Relaxed surfaces of TbSnGe (Cmcm)

Miller indices refer to the conventional cell with roughly a = 4.2 Å, b = 16.8 Å, c = 4.0 Å. A slab's termination, or an adsorbate's site, needn't be the most stable one. Unless it was free, the lattice is the bulk crystal's, which may come from another functional.

A (010) slab (2 Ge, 2 Sn and 2 Tb atoms), relaxed in RPBE with the first 2 atoms held:
6
Lattice="4.1175 0 0 0 4.3414 0 0 0 21.2167" pbc="T T F"
Tb 1.029 0 10.371
Ge 3.088 2.171 11.073
Sn 3.088 0 7.274
Sn 1.029 2.171 8.084
Ge 1.029 2.171 12.974
Tb 3.088 0 13.277

A (010) slab (2 Ge, 2 Sn and 2 Tb atoms), relaxed in RPBE with the first 3 atoms held:
6
Lattice="4.1175 0 0 0 4.3414 0 0 0 21.2167" pbc="T T F"
Sn 3.088 0 6.024
Sn 1.029 2.171 6.834
Tb 1.029 0 9.121
Ge 3.088 2.171 9.692
Ge 1.029 2.171 11.659
Tb 3.088 0 11.972

A (010) slab (2 Ge, 2 Sn and 2 Tb atoms), relaxed in RPBE with the first 3 atoms held:
6
Lattice="4.1175 0 0 0 4.3414 0 0 0 21.2167" pbc="T T F"
Tb 3.088 0 6.69
Ge 1.029 2.171 6.993
Ge 3.088 2.171 8.893
Tb 1.029 0 9.541
Sn 1.029 2.171 11.835
Sn 3.088 0 12.641
